Relaxed structures: Fm-3m Ag(111) on P43212 ZnP2(001)

14 cells of Ag(111) on 4 of ZnP2(001), with [1-21] along [100]; the film is strained by +0.7% and −0.3% in the plane and +0.0% along its normal. The learned potential PET-MAD placed the film on the substrate, for up to three pairs of terminations. DFT then relaxed up to 6 Å on each side of the interface, with the rest of the substrate held and the rest of the film rigid, and the same atoms of each slab alone.

The interface (Ag70P64Zn32), relaxed in r2SCAN+rVV10:
166
Lattice="5.0366 0 0 0 20.1465 0 0 0 43.2" pbc="T T F"
P 3.63 1.012 7.597
P 3.63 6.048 7.597
P 3.63 11.085 7.597
P 3.63 16.122 7.597
Zn 2.032 4.403 8.004
Zn 2.032 9.44 8.004
Zn 2.032 14.476 8.004
Zn 2.032 19.513 8.004
P 2.632 2.392 8.947
P 2.632 7.429 8.947
P 2.632 12.465 8.947
P 2.632 17.502 8.947
P 0.034 0.035 8.992
P 0.034 5.072 8.992
P 0.034 10.109 8.992
P 0.034 15.145 8.992
P 0.971 1.59 10.19
P 0.971 6.626 10.19
P 0.971 11.663 10.19
P 0.971 16.7 10.19
Zn 4.339 3.268 10.336
Zn 4.339 8.305 10.336
Zn 4.339 13.341 10.336
Zn 4.339 18.378 10.336
Zn 1.743 0.681 12.189
Zn 1.743 5.718 12.189
Zn 1.743 10.755 12.189
Zn 1.743 15.791 12.189
P 3.431 4.037 12.343
P 3.431 9.074 12.343
P 3.431 14.111 12.343
P 3.431 19.147 12.343
P 4.995 4.94 13.537
P 4.995 9.977 13.537
P 4.995 15.014 13.537
P 4.995 20.05 13.537
P 2.56 2.422 13.572
P 2.56 7.459 13.572
P 2.56 12.495 13.572
P 2.56 17.532 13.572
P 4.124 1.519 14.766
P 4.124 6.556 14.766
P 4.124 11.592 14.766
P 4.124 16.629 14.766
Zn 0.775 3.2 14.92
Zn 0.775 8.236 14.92
Zn 0.775 13.273 14.92
Zn 0.775 18.31 14.92
Zn 3.2 0.775 16.781
Zn 3.2 5.811 16.781
Zn 3.2 10.848 16.781
Zn 3.2 15.885 16.781
P 1.519 4.124 16.935
P 1.519 9.161 16.935
P 1.519 14.197 16.935
P 1.519 19.234 16.935
P 2.422 2.56 18.129
P 2.422 7.597 18.129
P 2.422 12.633 18.129
P 2.422 17.67 18.129
P 4.94 4.995 18.163
P 4.94 10.032 18.163
P 4.94 15.068 18.163
P 4.94 20.105 18.163
P 4.049 3.416 19.352
P 4.038 8.461 19.352
P 4.036 13.504 19.367
P 4.041 18.539 19.375
Zn 0.698 1.733 19.519
Zn 0.673 6.789 19.477
Zn 0.673 11.823 19.491
Zn 0.689 16.846 19.522
Zn 3.276 4.351 21.331
Zn 3.253 9.38 21.334
Zn 3.289 14.401 21.398
Zn 3.318 19.46 21.414
P 1.616 0.999 21.544
P 1.589 6.028 21.454
P 1.572 11.039 21.481
P 1.601 16.081 21.546
P 0.02 5.142 22.649
P 2.497 2.631 22.748
P 2.419 7.646 22.695
P 0.005 10.116 22.665
P 2.443 12.633 22.73
P 0.051 0.13 22.783
P 0.041 15.159 22.761
P 2.493 17.693 22.774
P 1.028 3.688 23.945
P 0.87 8.526 23.928
Zn 4.133 6.823 24.026
P 0.938 13.54 24.003
P 1.022 18.705 24.016
Zn 4.289 1.941 24.116
Zn 4.175 11.788 24.055
Zn 4.268 16.896 24.125
Ag 2.574 5.123 25.969
Ag 2.572 13.785 26.117
Ag 2.541 19.522 26.07
Ag 2.568 2.204 26.248
Ag 2.596 7.992 26.156
Ag 0.109 9.487 26.233
Ag 2.647 10.891 26.191
Ag 0.036 15.23 26.243
Ag 2.58 16.622 26.249
Ag 0.007 0.77 26.338
Ag 0.031 3.65 26.285
Ag 0.025 18.072 26.336
Ag 0.033 6.519 26.385
Ag 0.074 12.342 26.369
Ag 3.383 0.777 28.583
Ag 0.904 2.241 28.609
Ag 3.414 3.695 28.557
Ag 0.927 5.096 28.584
Ag 3.37 6.549 28.559
Ag 0.913 8.007 28.593
Ag 3.44 9.421 28.555
Ag 0.938 10.867 28.594
Ag 3.401 12.337 28.576
Ag 0.918 13.774 28.596
Ag 3.421 15.171 28.566
Ag 0.918 16.628 28.605
Ag 3.404 18.093 28.576
Ag 0.911 19.503 28.597
Ag 1.756 0.801 30.925
Ag 4.274 2.24 30.925
Ag 1.756 3.679 30.925
Ag 4.274 5.118 30.925
Ag 1.756 6.557 30.925
Ag 4.274 7.996 30.925
Ag 1.756 9.435 30.925
Ag 4.274 10.874 30.925
Ag 1.756 12.313 30.925
Ag 4.274 13.752 30.925
Ag 1.756 15.191 30.925
Ag 4.274 16.631 30.925
Ag 1.756 18.07 30.925
Ag 4.274 19.509 30.925
Ag 0.08 0.798 33.272
Ag 2.598 2.237 33.272
Ag 0.08 3.676 33.272
Ag 2.598 5.115 33.272
Ag 0.08 6.554 33.272
Ag 2.598 7.993 33.272
Ag 0.08 9.432 33.272
Ag 2.598 10.871 33.272
Ag 0.08 12.31 33.272
Ag 2.598 13.749 33.272
Ag 0.08 15.188 33.272
Ag 2.598 16.627 33.272
Ag 0.08 18.066 33.272
Ag 2.598 19.505 33.272
Ag 3.441 0.8 35.629
Ag 0.922 2.24 35.629
Ag 3.441 3.679 35.629
Ag 0.922 5.118 35.629
Ag 3.441 6.557 35.629
Ag 0.922 7.996 35.629
Ag 3.441 9.435 35.629
Ag 0.922 10.874 35.629
Ag 3.441 12.313 35.629
Ag 0.922 13.752 35.629
Ag 3.441 15.191 35.629
Ag 0.922 16.63 35.629
Ag 3.441 18.069 35.629
Ag 0.922 19.508 35.629

The strained slab of Fm-3m Ag(111) alone (Ag70), relaxed in r2SCAN+rVV10:
70
Lattice="5.0366 0 0 0 20.1465 0 0 0 23.04" pbc="T T F"
Ag 0.052 0.802 6.819
Ag 2.574 2.243 6.819
Ag 0.059 3.681 6.819
Ag 2.577 5.121 6.818
Ag 0.059 6.56 6.817
Ag 2.578 7.997 6.82
Ag 0.058 9.437 6.817
Ag 2.576 10.874 6.821
Ag 0.058 12.315 6.816
Ag 2.575 13.754 6.818
Ag 0.057 15.193 6.818
Ag 2.574 16.633 6.819
Ag 0.054 18.07 6.819
Ag 2.571 19.51 6.818
Ag 3.423 0.801 9.176
Ag 0.904 2.243 9.177
Ag 3.427 3.678 9.176
Ag 0.91 5.12 9.175
Ag 3.428 6.557 9.177
Ag 0.908 7.997 9.176
Ag 3.426 9.437 9.177
Ag 0.907 10.874 9.175
Ag 3.425 12.314 9.175
Ag 0.906 13.753 9.176
Ag 3.424 15.193 9.176
Ag 0.908 16.632 9.176
Ag 3.424 18.071 9.178
Ag 0.906 19.511 9.177
Ag 1.758 0.802 11.519
Ag 4.277 2.241 11.519
Ag 1.758 3.68 11.519
Ag 4.277 5.119 11.519
Ag 1.758 6.558 11.519
Ag 4.277 7.997 11.519
Ag 1.758 9.436 11.519
Ag 4.277 10.875 11.519
Ag 1.758 12.314 11.519
Ag 4.277 13.753 11.519
Ag 1.758 15.192 11.519
Ag 4.277 16.631 11.519
Ag 1.758 18.07 11.519
Ag 4.277 19.509 11.519
Ag 0.082 0.798 13.867
Ag 2.6 2.237 13.867
Ag 0.082 3.676 13.867
Ag 2.6 5.115 13.867
Ag 0.082 6.554 13.867
Ag 2.6 7.993 13.867
Ag 0.082 9.432 13.867
Ag 2.6 10.871 13.867
Ag 0.082 12.31 13.867
Ag 2.6 13.749 13.867
Ag 0.082 15.189 13.867
Ag 2.6 16.628 13.867
Ag 0.082 18.067 13.867
Ag 2.6 19.506 13.867
Ag 3.443 0.801 16.224
Ag 0.925 2.24 16.224
Ag 3.443 3.679 16.224
Ag 0.925 5.118 16.224
Ag 3.443 6.557 16.224
Ag 0.925 7.996 16.224
Ag 3.443 9.435 16.224
Ag 0.925 10.874 16.224
Ag 3.443 12.313 16.224
Ag 0.925 13.752 16.224
Ag 3.443 15.191 16.224
Ag 0.925 16.631 16.224
Ag 3.443 18.07 16.224
Ag 0.925 19.509 16.224
